Relaxed structures: R-3m As(0001) on Fm-3m K2SiF6(111)

9 cells of As(0001) on 4 of K2SiF6(111), with [11-20] along [10-1]; the film is strained by −1.0% and −1.0% in the plane and +2.6% along its normal. The learned potential PET-MAD placed the film on the substrate, for up to three pairs of terminations. DFT then relaxed up to 6 Å on each side of the interface, with the rest of the substrate held and the rest of the film rigid, and the same atoms of each slab alone.

The interface (As72F96K32Si16), relaxed in r2SCAN+rVV10:
216
Lattice="11.179 0 0 -5.5895 9.6813 0 0 0 44.8" pbc="T T F"
K -0.003 3.221 6.592
K 5.587 3.221 6.592
K -2.798 8.062 6.592
K 2.792 8.062 6.592
F 1.201 0.691 6.695
F 4.378 0.693 6.697
F 6.791 0.691 6.695
F 9.968 0.693 6.697
F 2.79 3.443 6.696
F 8.379 3.443 6.696
F -1.593 5.531 6.695
F 1.584 5.533 6.697
F 3.996 5.531 6.695
F 7.173 5.533 6.697
F -0.005 8.284 6.696
F 5.584 8.284 6.696
Si 2.791 4.837 7.652
Si 8.38 4.837 7.652
Si -0.004 9.677 7.652
Si 5.585 9.677 7.652
F -0.004 1.377 8.645
F 5.586 1.377 8.645
F -1.604 4.145 8.646
F 1.594 4.147 8.646
F 3.986 4.145 8.646
F 7.184 4.147 8.646
F -2.798 6.218 8.645
F 2.791 6.218 8.645
F -4.398 8.986 8.646
F -1.2 8.987 8.646
F 1.191 8.986 8.646
F 4.389 8.987 8.646
K 2.792 1.609 8.86
K 8.382 1.609 8.86
K -0.002 6.449 8.86
K 5.587 6.449 8.86
K 0 0 11.153
K 5.589 0 11.153
K -2.795 4.841 11.153
K 2.795 4.841 11.153
F 2.795 0.226 11.313
F 8.384 0.226 11.313
F 1.593 2.307 11.313
F 3.996 2.307 11.313
F 7.183 2.307 11.313
F 9.586 2.307 11.313
F 0 5.067 11.313
F 5.59 5.067 11.313
F -1.201 7.148 11.313
F 1.201 7.148 11.313
F 4.388 7.148 11.313
F 6.791 7.148 11.313
Si 2.795 1.614 12.294
Si 8.384 1.614 12.294
Si 0 6.454 12.294
Si 5.59 6.454 12.294
F 1.593 0.92 13.275
F 3.996 0.92 13.275
F 7.183 0.92 13.275
F 9.586 0.92 13.275
F 2.795 3.001 13.275
F 8.384 3.001 13.275
F -1.201 5.761 13.275
F 1.201 5.761 13.275
F 4.388 5.761 13.275
F 6.791 5.761 13.275
F 0 7.841 13.275
F 5.59 7.841 13.275
K 0 3.227 13.435
K 5.59 3.227 13.435
K -2.795 8.068 13.435
K 2.795 8.068 13.435
K 2.795 1.614 15.717
K 8.384 1.614 15.717
K 0 6.454 15.717
K 5.59 6.454 15.717
F 0 1.84 15.877
F 5.59 1.84 15.877
F -1.201 3.921 15.877
F 1.201 3.921 15.877
F 4.388 3.921 15.877
F 6.791 3.921 15.877
F -2.795 6.681 15.877
F 2.795 6.681 15.877
F -3.996 8.761 15.877
F -1.593 8.761 15.877
F 1.593 8.761 15.877
F 3.996 8.761 15.877
Si 0 3.227 16.858
Si 5.59 3.227 16.858
Si -2.795 8.068 16.858
Si 2.795 8.068 16.858
F -1.201 2.534 17.839
F 1.201 2.534 17.839
F 4.388 2.534 17.839
F 6.791 2.534 17.839
F 0 4.614 17.839
F 5.59 4.614 17.839
F -3.996 7.374 17.839
F -1.593 7.374 17.839
F 1.593 7.374 17.839
F 3.996 7.374 17.839
F -2.795 9.455 17.839
F 2.795 9.455 17.839
K 0 0 17.999
K 5.589 0 17.999
K -2.795 4.841 17.999
K 2.795 4.841 17.999
K 0.014 3.243 20.286
K 5.578 3.243 20.288
K -2.793 8.075 20.293
K 2.796 8.06 20.285
F 6.757 0.683 20.426
F 10.014 0.684 20.42
F 8.385 3.503 20.428
F 1.223 0.683 20.495
F 4.37 0.686 20.496
F 2.796 3.471 20.524
F 1.604 5.538 20.519
F 3.99 5.538 20.523
F -1.599 5.568 20.497
F 7.192 5.569 20.497
F -0.026 8.297 20.494
F 5.618 8.296 20.493
Si 0.001 0.009 21.469
Si 5.589 0.009 21.472
Si -2.794 4.852 21.475
Si 2.795 4.851 21.526
F -0.027 1.42 22.393
F 5.618 1.419 22.398
K 8.386 1.622 22.36
F -1.585 4.121 22.399
F 7.176 4.122 22.399
F 1.236 9.007 22.395
F 4.353 9.009 22.392
K 2.794 1.613 22.527
F 1.582 4.153 22.472
F 4.004 4.153 22.477
F -2.793 6.219 22.471
F 2.794 6.251 22.471
K -0.007 6.471 22.526
K 5.598 6.472 22.525
F -4.409 9.008 22.469
F -1.183 9.008 22.469
As 0.895 1.687 25.706
As 4.602 1.683 25.708
As 8.336 1.676 25.731
As -0.967 4.911 25.711
As 2.747 4.904 25.699
As 6.462 4.907 25.709
As -2.841 8.129 25.687
As 0.884 8.115 25.71
As 4.607 8.115 25.705
As 2.751 0.59 27.02
As 6.468 0.591 27.003
As 10.218 0.59 27
As 0.895 3.829 27.024
As 4.607 3.829 27.023
As 8.341 3.837 27.003
As 2.752 7.045 27.025
As -0.984 7.057 27.025
As 6.484 7.057 27.02
As -0.935 2.727 29.431
As 2.791 2.726 29.431
As 6.517 2.727 29.431
As -2.798 5.955 29.433
As 0.928 5.954 29.431
As 4.655 5.954 29.431
As -4.661 9.181 29.431
As -0.936 9.181 29.433
As 2.791 9.181 29.431
As 0.931 1.649 30.724
As 4.657 1.649 30.724
As 8.383 1.649 30.724
As -0.932 4.877 30.724
As 2.794 4.877 30.724
As 6.52 4.877 30.724
As -2.796 8.104 30.724
As 0.931 8.104 30.724
As 4.657 8.104 30.724
As 2.794 0.574 33.093
As 6.52 0.574 33.093
As 10.246 0.574 33.093
As 0.931 3.801 33.093
As 4.657 3.801 33.093
As 8.383 3.801 33.093
As -0.932 7.028 33.093
As 2.794 7.028 33.093
As 6.52 7.028 33.093
As -0.933 2.724 34.39
As 2.794 2.724 34.39
As 6.52 2.724 34.39
As -2.796 5.952 34.39
As 0.931 5.952 34.39
As 4.657 5.952 34.39
As -4.659 9.179 34.39
As -0.933 9.179 34.39
As 2.794 9.179 34.39
As 0.941 1.657 37.036
As 4.667 1.657 37.036
As 8.393 1.657 37.036
As -0.922 4.884 37.036
As 2.804 4.884 37.036
As 6.53 4.884 37.036
As -2.785 8.111 37.036
As 0.941 8.111 37.036
As 4.667 8.111 37.036
As 2.805 0.581 38.347
As 6.531 0.581 38.347
As 10.257 0.581 38.347
As 0.941 3.808 38.347
As 4.668 3.808 38.347
As 8.394 3.808 38.347
As -0.922 7.035 38.347
As 2.805 7.035 38.347
As 6.531 7.035 38.347

The strained slab of R-3m As(0001) alone (As72), relaxed in r2SCAN+rVV10:
72
Lattice="11.179 0 0 -5.5895 9.6813 0 0 0 25.92" pbc="T T F"
As 0.885 1.684 6.59
As 4.612 1.685 6.59
As 8.337 1.685 6.59
As -0.978 4.912 6.59
As 2.748 4.911 6.589
As 6.474 4.912 6.59
As -2.841 8.138 6.591
As 0.885 8.138 6.589
As 4.611 8.138 6.589
As 2.755 0.605 7.907
As 6.48 0.605 7.907
As 10.206 0.605 7.907
As 0.891 3.833 7.906
As 4.617 3.833 7.906
As 8.343 3.833 7.906
As -0.972 7.059 7.907
As 2.754 7.059 7.907
As 6.48 7.059 7.906
As -0.963 2.742 10.474
As 2.763 2.742 10.474
As 6.489 2.742 10.474
As -2.826 5.97 10.474
As 0.9 5.969 10.474
As 4.627 5.969 10.474
As -4.689 9.196 10.474
As -0.963 9.196 10.474
As 2.763 9.196 10.474
As 0.905 1.663 11.771
As 4.631 1.663 11.771
As 8.358 1.663 11.771
As -0.958 4.89 11.771
As 2.768 4.89 11.771
As 6.495 4.89 11.771
As -2.821 8.117 11.771
As 0.905 8.117 11.771
As 4.631 8.117 11.771
As 2.768 0.588 14.14
As 6.494 0.588 14.14
As 10.221 0.588 14.14
As 0.905 3.815 14.14
As 4.631 3.815 14.14
As 8.357 3.815 14.14
As -0.958 7.042 14.14
As 2.768 7.042 14.14
As 6.494 7.042 14.14
As -0.958 2.738 15.437
As 2.768 2.738 15.437
As 6.494 2.738 15.437
As -2.822 5.965 15.437
As 0.905 5.965 15.437
As 4.631 5.965 15.437
As -4.685 9.193 15.437
As -0.958 9.193 15.437
As 2.768 9.193 15.437
As 0.915 1.671 18.083
As 4.641 1.671 18.083
As 8.368 1.671 18.083
As -0.948 4.898 18.083
As 2.778 4.898 18.083
As 6.505 4.898 18.083
As -2.811 8.125 18.083
As 0.915 8.125 18.083
As 4.641 8.125 18.083
As 2.779 0.595 19.394
As 6.505 0.595 19.394
As 10.231 0.595 19.394
As 0.916 3.822 19.394
As 4.642 3.822 19.394
As 8.368 3.822 19.394
As -0.948 7.049 19.394
As 2.779 7.049 19.394
As 6.505 7.049 19.394
